Relaxed surfaces of KZr7Y14Ni14Si14Cl14 (P-3)

Miller indices refer to the conventional cell with roughly a = 10.4 Å, c = 15.0 Å. A slab's termination, or an adsorbate's site, needn't be the most stable one. Unless it was free, the lattice is the bulk crystal's, which may come from another functional.

A (3-1-22) slab (56 Cl, 4 K, 56 Ni, 56 Si, 56 Y and 28 Zr atoms), relaxed in r2SCAN+rVV10:
256
Lattice="17.998 0 0 -5.8923 24.8199 0 0 0 28.4264" pbc="T T F"
Si 14.091 1.916 7.834
Si 15.848 5.473 7.837
Si -0.404 9.028 7.853
Si 1.298 12.601 7.89
Si 3.008 16.107 7.896
Si 4.69 19.564 7.876
Si 6.406 23.112 7.857
Y 5.821 16.877 8.044
Y 16.899 2.728 8.104
Y 0.657 6.309 8.123
Y 2.384 9.888 8.133
Y 4.092 13.4 8.068
Y 7.489 20.413 8.052
Y 9.219 23.982 8.115
Cl 6.798 14.23 8.207
Cl 8.505 17.772 8.21
Cl 17.772 0.066 8.335
Cl 1.573 3.654 8.316
Cl 5.066 10.728 8.274
Cl 10.156 21.333 8.306
Cl 3.421 7.149 8.4
Ni 12.178 2.835 8.923
Ni 13.934 6.421 8.928
Ni -2.318 9.981 8.939
Ni 4.517 24.008 8.985
Ni -0.586 13.542 9.05
Ni 1.15 17.07 9.076
Ni 2.778 20.428 9.054
Zr 12.496 0.454 9.598
Zr 14.267 4.037 9.635
K 6.118 5.701 9.59
Zr 16.012 7.588 9.645
Zr -0.237 11.142 9.688
Zr 4.909 21.638 9.717
Zr 1.544 14.661 9.777
Zr 3.289 18.119 9.819
Ni 15.101 1.392 9.912
Ni -1.122 4.952 9.898
Ni 0.621 8.52 9.928
Ni 2.364 12.075 9.943
Ni 4.152 15.548 9.893
Ni 5.838 19.036 9.878
Ni 7.467 22.629 9.921
Cl 7.01 0.972 10.65
Cl 8.668 4.52 10.68
Cl 13.959 15.158 10.74
Cl -2.285 18.719 10.709
Cl -0.6 22.191 10.686
Cl 10.412 8.074 10.762
Cl 12.186 11.643 10.81
Si 16.505 2.932 10.933
Y 0.283 19.614 10.89
Si 7.148 20.547 10.925
Si 0.235 6.479 10.955
Si 1.993 10.083 10.977
Si 3.79 13.578 10.952
Si 5.532 17.032 10.951
Si 8.795 24.19 10.971
Y 9.49 1.907 11.116
Y 12.911 9.078 11.098
Y 14.688 12.604 11.066
Y 6.576 14.334 11.124
Y -1.557 16.108 11.084
Y 8.29 17.9 11.12
Y 1.899 23.233 11.089
Si 12.153 2.844 11.239
Y 11.193 5.525 11.17
Y 4.734 10.857 11.19
Y 9.82 21.538 11.204
Y 17.399 0.288 11.277
Y 1.171 3.808 11.286
Si 13.886 6.413 11.254
Y 2.865 7.398 11.322
Si -2.349 9.939 11.255
Si 4.588 24.067 11.292
Cl 7.431 11.67 11.448
Si -0.553 13.451 11.367
Cl 9.224 15.26 11.447
Si 1.189 16.97 11.408
Si 2.909 20.52 11.391
Cl 3.827 4.75 11.536
Cl 5.566 8.157 11.51
Cl 10.903 18.934 11.479
Cl 2.037 1.173 11.554
Cl 12.446 22.475 11.578
Ni 12.025 0.705 12.201
Ni 13.674 4.307 12.228
Ni 15.416 7.852 12.243
Ni -0.835 11.381 12.29
Ni 0.874 14.944 12.349
Ni 2.604 18.478 12.346
Ni 4.344 22.008 12.304
Zr 14.459 1.764 12.414
Zr 16.172 5.276 12.406
Zr -0.043 8.829 12.442
K -2.888 21.173 12.504
Zr 6.834 22.812 12.522
Zr 1.875 12.447 12.679
Zr 5.261 19.288 12.731
Zr 3.588 15.841 12.762
Ni 4.517 13.164 13.03
Ni 6.277 16.67 13.015
Ni 7.943 20.242 13.015
Ni 2.357 9.821 13.261
Ni 9.125 24.081 13.328
Ni 16.756 2.812 13.357
Ni 0.495 6.331 13.354
Cl -0.36 19.959 13.745
Cl 9.094 2.184 13.833
Cl -2.108 16.342 13.813
Cl 1.417 23.532 13.799
Cl 10.81 5.701 13.88
Cl 12.544 9.269 13.881
Cl 14.218 12.718 13.863
Si 4.15 11.155 13.997
Si 5.944 14.651 13.957
Si 7.642 18.188 13.953
Si 16.773 0.606 14.099
Y 11.774 3.043 14.084
Si 0.532 4.124 14.099
Y 13.501 6.575 14.122
Si 2.246 7.681 14.121
Y 15.274 10.065 14.076
Si 9.135 21.854 14.08
Y 4.132 24.37 14.103
Y 6.96 11.907 14.24
Y -1.147 13.698 14.165
Y 8.742 15.492 14.238
Y 0.498 17.309 14.189
Y 2.28 20.895 14.186
Si 12.886 0.3 14.305
Y 1.631 1.407 14.304
Si 14.6 3.858 14.327
Y 3.358 4.939 14.342
Si -1.641 7.376 14.327
Y 5.107 8.432 14.323
Si 0.105 10.947 14.346
Y 10.387 19.104 14.261
Y 11.964 22.736 14.35
Si 5.09 21.647 14.429
Cl 4.322 2.281 14.546
Si 1.597 14.613 14.474
Si 3.296 18.15 14.469
Cl -3.304 23.533 14.546
Cl 6.038 5.798 14.594
Cl 7.823 9.269 14.628
Cl 11.348 16.46 14.613
Cl 13.02 20.084 14.563
Cl 9.6 12.842 14.681
Ni 14.638 1.65 15.073
Ni 16.375 5.17 15.069
Ni 0.115 8.721 15.098
Ni 6.883 22.981 15.165
Ni 1.297 12.559 15.412
Ni 2.963 16.131 15.411
Ni 4.723 19.638 15.397
Zr 3.979 13.514 15.695
Zr 5.652 16.961 15.664
Zr 7.365 20.355 15.748
Zr 2.406 9.99 15.904
K 12.128 11.628 15.922
Zr 16.958 2.706 16.02
Zr 0.673 6.218 16.012
Zr 9.283 23.972 15.984
Ni 4.896 10.793 16.122
Ni 6.635 14.323 16.08
Ni 8.366 17.858 16.077
Ni 10.075 21.42 16.137
Ni 17.714 0.13 16.183
Ni 1.458 3.674 16.198
Ni 3.107 7.276 16.225
Cl 14.792 10.326 16.848
Cl 11.305 3.231 16.89
Cl 13.095 6.809 16.872
Cl -1.663 13.867 16.948
Cl 3.674 24.645 16.916
Si 6.331 12.281 17.035
Si 8.05 15.832 17.018
Cl 0.016 17.541 16.979
Cl 1.809 21.131 16.979
Y 12.267 0.584 17.104
Y 13.961 4.174 17.141
Y 15.731 7.693 17.15
Si 4.652 8.735 17.135
Si 9.793 19.351 17.059
Si 1.246 1.569 17.172
Si 2.979 5.138 17.188
Y -0.581 11.264 17.223
Y 4.506 21.944 17.236
Si 11.589 22.862 17.171
Y 3.939 2.457 17.256
Y 5.642 6.075 17.311
Y 7.341 9.569 17.337
Y 0.95 14.901 17.306
Y 10.797 16.693 17.342
Y 2.664 18.467 17.302
Y -3.671 23.723 17.328
Y 12.55 20.197 17.361
Si 7.247 22.718 17.45
Si 14.897 1.502 17.472
Si 16.625 5.05 17.493
Si 0.445 8.612 17.455
Si 2.092 12.254 17.502
Y 8.957 13.188 17.537
Si 3.708 15.77 17.475
Si 5.45 19.223 17.474
Cl -2.946 21.158 17.617
Cl 6.464 3.462 17.746
Cl 9.84 10.611 17.74
Cl 11.525 14.082 17.718
Cl 13.278 17.644 17.686
Cl -1.172 24.728 17.665
Cl 8.122 7.01 17.776
Ni 16.254 3.029 18.528
Ni 0.031 6.59 18.514
Ni 1.773 10.172 18.505
Ni 3.402 13.765 18.549
Ni 5.087 17.253 18.533
Ni 6.876 20.726 18.483
Ni 8.618 24.281 18.499
Zr 5.951 14.682 18.607
Zr 7.696 18.14 18.65
Zr 4.331 11.164 18.709
Zr 9.477 21.66 18.739
Zr 17.118 0.394 18.781
K 9.015 2.281 18.837
Zr 0.865 3.945 18.792
Zr 2.636 7.528 18.829
Ni 4.723 8.794 19.441
Ni 6.461 12.373 19.372
Ni 8.09 15.731 19.35
Ni 9.826 19.259 19.376
Ni 1.198 1.56 19.498
Ni 2.954 5.147 19.504
Ni 11.558 22.82 19.487
Cl 11.711 0.833 20.027
Cl 13.559 4.327 20.111
Cl 15.358 7.916 20.091
Cl -0.916 11.468 20.12
Cl 0.735 15.03 20.217
Cl 2.442 18.571 20.219
Cl 4.173 22.074 20.153
Y 14.475 1.672 20.304
Y 16.231 5.253 20.323
Y 0.021 8.819 20.311
Y 6.856 22.913 20.293
Y 1.75 12.389 20.375
Y 3.419 15.924 20.383
Y 5.148 19.401 20.358
Si 6.232 16.694 20.531
Si 7.942 20.201 20.536
Si 17.282 2.509 20.589
Si 1.041 6.066 20.592
Si 2.834 9.69 20.569
Si 4.55 13.237 20.55
Si 9.644 23.773 20.573

A (12-30) slab (56 Cl, 4 K, 56 Ni, 56 Si, 56 Y and 28 Zr atoms), relaxed in r2SCAN+rVV10:
256
Lattice="14.6625 0 0 0 27.6148 0 0 0 28.1729" pbc="T T F"
Si 5.898 19.693 7.749
Si 5.875 23.674 7.749
Si 5.876 0.017 7.762
Si 5.933 3.995 7.76
Si 5.99 7.926 7.762
Si 6.001 11.828 7.762
Si 5.971 15.72 7.756
Ni 8.258 0.032 7.862
Ni 8.307 4.016 7.922
Cl 12.525 3.981 7.929
Cl 12.503 7.939 7.931
Cl 12.491 11.785 7.934
Ni 8.295 19.689 7.863
Ni 8.267 23.657 7.853
Cl 12.586 0.027 7.966
Ni 8.375 7.983 7.997
Ni 8.389 11.768 8.006
Ni 8.368 15.707 7.965
Cl 12.512 15.756 7.953
Cl 12.592 19.693 8.016
Cl 12.59 23.656 7.969
Y 4.071 5.96 8.786
Y 4.112 9.885 8.768
Y 4.087 13.787 8.79
Y 4.035 2.019 8.875
Y 10.808 9.855 8.896
Y 4.083 17.679 8.866
Y 4.038 21.667 8.875
Y 11.044 21.686 8.949
Y 4.006 25.654 8.879
Y 11.082 1.996 9.015
Y 11.018 5.91 9.03
K 14.636 9.873 8.974
Y 10.997 13.813 9.019
Y 11.001 17.73 8.961
Y 11.132 25.654 9.03
Zr 7.339 2.002 9.088
Zr 7.363 17.713 9.082
Zr 7.338 21.689 9.055
Zr 7.333 25.649 9.073
Zr 7.352 5.971 9.174
Zr 7.365 13.761 9.205
Zr 7.34 9.874 9.258
Cl 2.208 7.949 9.707
Cl 2.203 11.809 9.697
Cl 2.293 15.726 9.83
Cl 2.321 0.039 9.908
Cl 2.312 4.023 9.859
Cl 2.311 23.636 9.905
Si 9.264 0.012 9.957
Si 9.238 3.955 10.042
Cl 2.291 19.672 9.977
Si 9.238 19.716 9.972
Si 9.269 23.676 9.951
Ni 5.676 0.028 10.118
Ni 5.689 3.994 10.118
Ni 5.618 7.935 10.104
Ni 5.623 11.814 10.109
Ni 5.732 15.722 10.12
Si 9.23 15.766 10.115
Ni 5.715 19.69 10.112
Ni 5.67 23.669 10.101
Si 9.229 7.882 10.163
Si 9.235 11.834 10.176
Ni 9.021 25.65 11.15
Ni 8.978 1.977 11.18
Cl 12.656 9.826 11.238
Ni 8.989 17.754 11.214
Ni 9 21.702 11.155
Cl 12.59 1.944 11.341
Si 5.611 2.018 11.299
Cl 12.645 5.85 11.28
Ni 9.021 5.913 11.252
Si 5.545 6.005 11.277
Si 5.522 9.878 11.318
Ni 9.046 9.857 11.277
Si 5.563 13.742 11.294
Ni 9.058 13.798 11.272
Cl 12.67 13.837 11.266
Si 5.663 17.675 11.285
Cl 12.587 17.821 11.311
Si 5.63 21.695 11.275
Cl 12.572 21.701 11.317
Si 5.584 25.647 11.28
Cl 12.592 25.646 11.359
Zr 7.41 19.708 12.112
Zr 7.419 23.689 12.057
Zr 7.404 27.602 12.067
Zr 7.366 4.09 12.202
Y 3.802 15.774 12.338
K 0.08 19.778 12.252
Y 3.91 0.006 12.416
Y 10.871 3.9 12.393
Y 3.836 3.961 12.362
Y 11.031 7.828 12.419
Y 3.673 7.901 12.36
Y 3.667 11.849 12.358
Y 11.064 11.833 12.399
Zr 7.384 15.601 12.383
Y 10.957 15.796 12.402
Y 4.011 19.7 12.408
Y 10.762 19.765 12.379
Y 3.917 23.672 12.415
Y 10.829 23.692 12.398
Y 10.823 27.61 12.383
Zr 7.351 7.959 12.451
Zr 7.369 11.801 12.482
Cl 1.945 9.868 13.407
Cl 2.003 13.86 13.412
Cl 2.186 17.82 13.435
Cl 2.251 21.655 13.448
Cl 2.204 1.966 13.548
Si 8.889 1.971 13.48
Cl 2.046 5.859 13.46
Ni 5.645 5.938 13.53
Si 9.115 5.918 13.526
Ni 5.589 9.883 13.544
Si 9.216 9.851 13.527
Ni 5.648 13.808 13.536
Si 9.204 13.774 13.536
Si 8.922 17.73 13.518
Si 8.913 21.715 13.492
Cl 2.251 25.644 13.475
Si 8.923 25.646 13.485
Ni 6.301 1.967 13.575
Ni 6.191 17.758 13.557
Ni 6.348 21.709 13.588
Ni 6.344 25.633 13.594
Ni 8.472 3.939 14.616
Si 5.459 7.923 14.637
Ni 9.015 7.889 14.637
Si 5.446 11.846 14.646
Ni 9.073 11.814 14.629
Si 5.548 15.779 14.647
Ni 9.017 15.759 14.642
Ni 8.361 19.73 14.598
Cl 12.459 19.732 14.624
Ni 8.319 23.679 14.579
Ni 8.314 27.603 14.585
Cl 12.411 0.042 14.725
Cl 12.477 3.878 14.738
Si 5.741 3.968 14.655
Cl 12.617 15.838 14.713
Si 5.773 19.726 14.693
Si 5.74 23.666 14.688
Cl 12.411 23.668 14.698
Si 5.749 27.597 14.681
Cl 12.659 7.837 14.761
Cl 12.718 11.83 14.766
Zr 7.294 9.896 15.691
Zr 7.311 13.738 15.722
Y 3.9 1.933 15.793
Y 10.651 1.997 15.765
Y 3.705 5.901 15.771
Y 10.86 5.923 15.835
Zr 7.279 6.097 15.79
Y 10.995 9.848 15.814
Y 3.598 9.864 15.774
Y 10.99 13.797 15.813
Y 3.632 13.87 15.754
Y 10.826 17.736 15.811
Y 3.792 17.798 15.78
Y 3.84 21.702 15.79
Y 10.752 21.691 15.757
Y 3.834 25.62 15.775
Y 10.745 25.64 15.758
K 14.582 1.919 15.921
Zr 7.296 17.608 15.971
Zr 7.252 1.989 16.061
Zr 7.258 21.71 16.106
Zr 7.243 25.623 16.116
Cl 2.073 19.753 16.832
Cl 2.071 23.667 16.814
Si 9.033 0.002 16.898
Cl 2.076 3.876 16.862
Si 9 4.022 16.888
Cl 1.993 7.86 16.907
Ni 5.604 7.9 16.9
Si 9.099 7.956 16.879
Ni 5.617 11.841 16.895
Si 9.14 11.82 16.855
Cl 2.006 11.871 16.935
Si 9.118 15.692 16.896
Cl 2.017 15.848 16.893
Ni 5.641 15.784 16.921
Si 9.051 19.679 16.874
Si 9.078 23.665 16.893
Cl 2.09 27.611 16.856
Ni 5.673 3.944 16.959
Ni 5.684 19.72 16.993
Ni 5.642 23.662 17.023
Ni 5.662 27.61 17.018
Si 5.428 9.863 17.997
Si 5.433 13.815 18.01
Ni 8.948 2.008 18.061
Si 5.433 5.931 18.058
Ni 8.931 5.975 18.053
Ni 9.039 9.883 18.064
Ni 9.045 13.763 18.069
Si 5.424 17.742 18.131
Ni 8.974 17.703 18.054
Ni 8.987 21.67 18.055
Ni 8.992 25.644 18.072
Si 5.425 1.981 18.201
Cl 12.371 2.025 18.196
Si 5.398 21.686 18.216
Si 5.393 25.636 18.222
Cl 12.37 5.971 18.343
Cl 12.35 17.674 18.314
Cl 12.342 21.658 18.264
Cl 12.351 25.676 18.268
Cl 12.459 9.889 18.476
Cl 12.454 13.748 18.466
Zr 7.322 11.823 18.915
Zr 7.297 7.937 18.968
Zr 7.31 15.726 18.999
Zr 7.324 0.009 19.118
Zr 7.299 3.984 19.091
Y 3.644 15.787 19.143
Zr 7.323 19.695 19.085
Y 3.531 23.658 19.143
Zr 7.33 23.663 19.1
Y 3.618 0.011 19.224
Y 3.662 3.968 19.212
Y 3.666 7.884 19.154
K 0.026 11.825 19.199
Y 3.58 19.702 19.157
Y 10.625 0.031 19.298
Y 10.58 4.018 19.307
Y 3.855 11.843 19.277
Y 10.628 19.678 19.297
Y 10.657 23.658 19.294
Y 10.576 7.91 19.383
Y 10.551 11.813 19.404
Y 10.592 15.737 19.387
Cl 2.071 2.004 20.156
Cl 2.151 5.941 20.219
Ni 6.295 5.99 20.208
Cl 2.172 9.912 20.239
Ni 6.274 9.93 20.167
Ni 6.287 13.714 20.176
Cl 2.16 13.758 20.242
Cl 2.138 17.716 20.244
Cl 2.077 21.67 20.207
Cl 2.073 25.656 20.204
Ni 6.367 2.009 20.31
Ni 6.355 17.681 20.251
Ni 6.405 21.666 20.311
Ni 6.396 25.655 20.32
Si 8.764 2.004 20.424
Si 8.691 5.978 20.417
Si 8.662 9.87 20.411
Si 8.673 13.772 20.411
Si 8.729 17.702 20.413
Si 8.787 21.68 20.411
Si 8.788 25.638 20.424

A (3-1-21) slab (56 Cl, 4 K, 56 Ni, 56 Si, 56 Y and 28 Zr atoms), relaxed in r2SCAN+rVV10 with the first 99 atoms held:
256
Lattice="17.998 0 0 2.8659 23.0997 0 0 0 28.7254" pbc="T T F"
Y 17.184 6.524 11.946
Ni 9.008 1.174 12.036
Y 1.337 3.226 11.981
Ni 6.791 4.449 12.006
Ni 4.673 7.795 12.027
Y 15.114 9.901 11.99
Ni 2.465 11.051 12.012
Y 12.851 13.138 11.951
Ni 18.305 14.345 12.012
Y 10.695 16.425 11.965
Ni 16.194 17.682 12.025
Y 8.516 19.752 11.957
Ni 14.038 20.98 12.011
Y 6.36 23.04 11.97
Cl 0.835 0.546 12.687
Cl 16.677 3.85 12.691
Cl 14.508 7.189 12.67
Cl 12.386 10.426 12.675
Cl 10.183 13.748 12.69
Cl 8.028 17.053 12.736
Zr 13.614 18.324 12.735
Cl 5.862 20.344 12.691
Zr 11.428 21.66 12.734
Zr 6.41 1.815 12.808
Zr 4.224 5.151 12.807
Cl 9.809 6.422 12.806
Zr 2.105 8.401 12.771
Zr 17.918 11.738 12.771
Zr 15.733 15.074 12.771
Cl 11.975 3.131 12.851
Cl 7.654 9.727 12.852
Cl 5.451 13.049 12.867
Cl 3.329 16.286 12.872
Cl 19.159 19.625 12.851
Cl 17.003 22.929 12.855
Ni 3.799 2.495 13.531
Ni 1.644 5.793 13.517
Ni 17.531 9.13 13.53
Ni 15.373 12.424 13.529
Ni 13.164 15.68 13.515
Ni 11.047 19.026 13.536
Ni 8.829 22.301 13.506
Y 11.478 0.435 13.572
Y 9.321 3.723 13.585
Y 7.143 7.05 13.577
Y 4.986 10.337 13.591
Y 2.723 13.574 13.552
Y 18.651 16.951 13.596
Y 16.5 20.249 13.561
Si 13.699 20.763 14.246
Si 8.714 0.982 14.291
Si 6.554 4.288 14.27
Si 4.389 7.591 14.282
Si 2.189 10.842 14.282
Si 18.003 14.177 14.28
Si 15.893 17.5 14.284
K 5.892 15.65 14.435
Si 4.53 0.61 14.587
Si 2.365 3.912 14.599
Si 18.203 7.218 14.578
Si 16.084 10.537 14.624
Si 13.89 13.8 14.585
Si 11.779 17.123 14.589
Si 9.595 20.458 14.588
Y 1.776 1.15 15.292
Y 17.596 4.477 15.285
Ni 5.119 5.706 15.339
Y 15.439 7.765 15.297
Y 13.283 11.051 15.308
Ni 18.736 12.274 15.333
Y 11.132 14.349 15.274
Y 9.062 17.726 15.317
Ni 14.41 18.876 15.34
Y 6.798 20.964 15.278
Ni 12.252 22.17 15.339
Ni 7.275 2.408 15.352
Ni 2.955 8.999 15.363
Ni 16.618 15.62 15.355
Cl 14.941 5.07 16.019
Cl 12.78 8.371 16.014
Cl 10.624 11.676 16.019
Cl 8.456 15.014 15.997
Cl 6.334 18.251 16.003
Cl 4.131 21.573 16.017
Cl 17.108 1.778 16.063
Zr 4.695 3.049 16.062
Zr 2.509 6.385 16.061
Zr 18.355 9.64 16.135
Zr 16.169 12.976 16.135
Cl 3.756 14.247 16.134
Zr 14.05 16.226 16.098
Zr 11.865 19.563 16.098
Zr 9.68 22.899 16.098
Cl 12.408 1.012 16.199
Cl 10.24 4.35 16.178
Cl 8.084 7.655 16.182
Cl 5.923 10.956 16.178
Cl 19.599 17.552 16.179
Cl 17.396 20.874 16.194
Si 6.112 1.634 7.931
Si 3.929 4.954 7.927
Si 1.791 8.221 7.917
Si 17.618 11.534 7.914
Si 15.441 14.863 7.919
Si 13.264 18.127 7.921
Si 11.132 21.43 7.933
Y 3.317 2.176 8.553
Y 1.126 5.462 8.556
Y 16.986 8.757 8.573
Y 14.818 12.073 8.571
Ni 19.534 12.79 8.643
Y 12.622 15.346 8.556
Y 10.456 18.645 8.567
Ni 15.162 19.374 8.643
Y 8.332 21.955 8.557
Ni 8.009 2.911 8.675
Ni 5.86 6.183 8.671
Ni 3.717 9.48 8.66
Ni 17.355 16.14 8.671
Ni 13.058 22.664 8.666
Cl 18.306 21.413 9.048
Cl 0.536 2.665 9.164
Cl 16.406 6.04 9.163
Cl 12.106 12.612 9.171
Cl 9.926 15.935 9.186
Cl 7.751 19.259 9.173
Cl 5.522 22.538 9.166
Cl 14.22 9.31 9.256
Zr 1.603 10.457 9.548
Zr 17.419 13.789 9.54
Zr 8.071 0.562 9.591
Cl 13.582 1.792 9.609
Zr 5.886 3.862 9.584
Cl 11.37 5.142 9.574
Zr 3.736 7.166 9.607
Cl 9.252 8.361 9.572
Cl 7.054 11.702 9.587
Cl 4.914 15.021 9.636
Zr 15.232 17.07 9.604
Cl 2.753 18.333 9.637
Zr 13.078 20.349 9.608
K 20.578 22.922 9.966
Ni 5.435 1.213 10.163
Ni 3.275 4.495 10.162
Y 8.775 5.745 10.198
Ni 1.131 7.798 10.162
Ni 16.994 11.13 10.169
Ni 14.794 14.416 10.156
Ni 12.621 17.704 10.167
Ni 10.468 21.013 10.171
Y 16.003 22.315 10.243
Y 11.061 2.522 10.304
Y 6.724 9.138 10.296
Y 4.553 12.43 10.252
Y 2.4 15.714 10.265
Y 18.211 18.946 10.258
Si 1.814 12.98 10.928
Si 15.513 19.591 10.947
Si 8.309 3.065 10.972
Si 6.13 6.392 10.972
K 11.947 7.832 10.956
Si 3.995 9.7 10.963
Si 17.664 16.273 10.971
Si 13.338 22.894 10.96
Si 4.1 2.687 11.313
Si 1.928 5.96 11.292
Si 17.827 9.295 11.298
Si 15.649 12.63 11.297
Si 13.433 15.873 11.29
Si 11.265 19.175 11.302
Si 9.108 22.493 11.287
Ni 4.238 0.411 16.837
Ni 17.905 7.027 16.836
Ni 13.571 13.598 16.841
Y 9.734 1.67 16.924
Ni 2.099 3.736 16.85
Y 7.605 4.985 16.908
Y 5.443 8.277 16.923
Ni 15.723 10.303 16.853
Y 3.264 11.55 16.912
Y 19.091 14.876 16.909
Ni 11.459 16.933 16.855
Y 16.928 18.163 16.921
Ni 9.301 20.243 16.855
Y 14.671 21.402 16.876
Si 4.817 5.513 17.549
Si 6.986 2.234 17.573
Si 2.669 8.807 17.579
Si 18.513 12.126 17.57
Si 16.349 15.426 17.581
Si 14.141 18.675 17.572
Si 11.957 22.004 17.571
K 14.966 0.368 17.921
Si 2.783 1.808 17.895
Si 18.607 5.133 17.896
Si 16.42 8.402 17.919
Si 14.255 11.695 17.927
Si 12.108 15 17.908
Si 9.97 18.322 17.939
Si 7.786 21.606 17.905
Y 15.859 5.668 18.571
Y 13.667 8.942 18.594
Y 11.495 12.263 18.585
Y 9.376 15.591 18.613
Y 7.225 18.877 18.617
Y 5.059 22.166 18.575
Ni 7.786 0.401 18.706
Y 18.141 2.452 18.675
Ni 5.635 3.701 18.7
Ni 3.473 6.982 18.699
Ni 1.312 10.288 18.699
Ni 17.156 13.593 18.702
Ni 14.984 16.88 18.712
Ni 12.788 20.168 18.698
Cl 6.861 16.293 19.229
Zr 5.179 1.042 19.261
Cl 15.551 3.047 19.3
Zr 3.037 4.343 19.269
Cl 13.382 6.371 19.306
Zr 18.845 7.64 19.272
Cl 11.201 9.699 19.307
Zr 16.689 10.939 19.252
Cl 9.021 13.02 19.275
Zr 14.534 14.221 19.256
Zr 12.365 17.506 19.312
Cl 4.723 19.601 19.276
Zr 10.18 20.842 19.315
Cl 20.528 22.935 19.297
Cl 15.561 21.984 19.614
Cl 10.511 2.143 19.699
Cl 8.332 5.464 19.699
Cl 6.169 8.756 19.704
Cl 4.011 12.05 19.69
Cl 19.847 15.363 19.691
Cl 17.674 18.68 19.7
Ni 3.055 2.027 20.194
Ni 0.918 5.288 20.19
Ni 16.74 8.623 20.211
Ni 14.593 11.909 20.22
Ni 12.422 15.177 20.206
Ni 10.254 18.506 20.223
Ni 8.067 21.823 20.205
Y 7.793 2.759 20.311
Y 5.631 6.048 20.308
Y 3.467 9.341 20.314
Y 19.316 12.65 20.306
Y 17.15 15.945 20.315
Y 14.964 19.224 20.3
Y 12.794 22.54 20.298
Si 4.984 3.255 20.939
Si 2.808 6.563 20.936
Si 18.645 9.873 20.935
Si 16.498 13.16 20.938
Si 14.338 16.432 20.948
Si 9.992 23.079 20.947
Si 12.165 19.758 20.951
